Relaxed crystal structures

Zr5B3 (R-3m), relaxed in r2SCAN:
{"group": "R-3m", "cell": {"a": 3.479, "c": 40.735}, "sites": [["Zr", "3a", 0, 0, 0], ["Zr", "6c", 0, 0, 0.1987], ["Zr", "6c", 0, 0, 0.3996], ["B", "3b", 0, 0, 0.5], ["B", "6c", 0, 0, 0.2969]]}

Zr5B3 (I4/mcm), relaxed in r2SCAN:
{"group": "I4/mcm", "cell": {"a": 6.499, "c": 11.976}, "sites": [["Zr", "4c", 0, 0, 0], ["Zr", "16l", 0.1757, 0.6757, 0.1424], ["B", "4a", 0, 0, 0.25], ["B", "8h", 0.3979, 0.8979, 0]]}

Zr5B3 (R-3m), relaxed in r2SCAN:
{"group": "R-3m", "cell": {"a": 3.196, "c": 87.005}, "sites": [["Zr", "6c", 0, 0, 0.0204], ["Zr", "6c", 0, 0, 0.0605], ["Zr", "6c", 0, 0, 0.2414], ["Zr", "6c", 0, 0, 0.1216], ["Zr", "6c", 0, 0, 0.1817], ["B", "6c", 0, 0, 0.3334], ["B", "6c", 0, 0, 0.3741], ["B", "6c", 0, 0, 0.2926]]}

Zr5B3 (Cmcm), relaxed in r2SCAN:
{"group": "Cmcm", "cell": {"a": 3.519, "b": 44.952, "c": 3.237}, "sites": [["Zr", "4c", 0, 0.4703, 0.25], ["Zr", "4c", 0, 0.0756, 0.25], ["Zr", "4c", 0, 0.8647, 0.25], ["Zr", "4c", 0, 0.6817, 0.25], ["Zr", "4c", 0, 0.7731, 0.25], ["B", "4c", 0, 0.0106, 0.25], ["B", "4c", 0, 0.4052, 0.25], ["B", "4c", 0, 0.6157, 0.25]]}

Zr5B3 (P-3m1), relaxed in r2SCAN:
{"group": "P-3m1", "cell": {"a": 3.197, "c": 29.036}, "sites": [["Zr", "2c", 0, 0, 0.061], ["Zr", "2c", 0, 0, 0.1813], ["Zr", "2d", "1/3", "2/3", 0.7238], ["Zr", "2d", "1/3", "2/3", 0.3646], ["Zr", "2d", "1/3", "2/3", 0.5446], ["B", "2d", "1/3", "2/3", 0.0001], ["B", "2d", "1/3", "2/3", 0.1222], ["B", "2d", "1/3", "2/3", 0.878]]}

Zr5B3 (P-6m2), relaxed in r2SCAN:
{"group": "P-6m2", "cell": {"a": 3.195, "c": 115.503}, "sites": [["Zr", "1a", 0, 0, 0], ["Zr", "2g", 0, 0, 0.0306], ["Zr", "2g", 0, 0, 0.0612], ["Zr", "2g", 0, 0, 0.0918], ["Zr", "2g", 0, 0, 0.1224], ["Zr", "2g", 0, 0, 0.153], ["Zr", "2g", 0, 0, 0.1833], ["Zr", "2h", "1/3", "2/3", 0.2069], ["Zr", "2g", 0, 0, 0.2293], ["Zr", "2h", "1/3", "2/3", 0.2518], ["Zr", "2g", 0, 0, 0.2744], ["Zr", "2h", "1/3", "2/3", 0.2969], ["Zr", "2g", 0, 0, 0.3195], ["Zr", "2h", "1/3", "2/3", 0.3421], ["Zr", "2g", 0, 0, 0.3646], ["Zr", "2h", "1/3", "2/3", 0.3872], ["Zr", "2g", 0, 0, 0.4098], ["Zr", "2h", "1/3", "2/3", 0.4323], ["Zr", "2g", 0, 0, 0.4549], ["Zr", "2h", "1/3", "2/3", 0.4774], ["Zr", "1b", 0, 0, 0.5], ["B", "2h", "1/3", "2/3", 0.0153], ["B", "2h", "1/3", "2/3", 0.0459], ["B", "2h", "1/3", "2/3", 0.0765], ["B", "2h", "1/3", "2/3", 0.1071], ["B", "2h", "1/3", "2/3", 0.1377], ["B", "2h", "1/3", "2/3", 0.1684], ["B", "2i", "2/3", "1/3", 0.0153], ["B", "2i", "2/3", "1/3", 0.0459], ["B", "2i", "2/3", "1/3", 0.0765], ["B", "2i", "2/3", "1/3", 0.1071], ["B", "2i", "2/3", "1/3", 0.1377], ["B", "2i", "2/3", "1/3", 0.1684]]}

Zr5B3 (R-3m), relaxed in r2SCAN:
{"group": "R-3m", "cell": {"a": 3.193, "c": 88.294}, "sites": [["Zr", "6c", 0, 0, 0.0196], ["Zr", "6c", 0, 0, 0.2826], ["Zr", "6c", 0, 0, 0.0819], ["Zr", "6c", 0, 0, 0.1211], ["Zr", "6c", 0, 0, 0.1811], ["B", "6c", 0, 0, 0.3334], ["B", "6c", 0, 0, 0.4348], ["B", "6c", 0, 0, 0.2318]]}
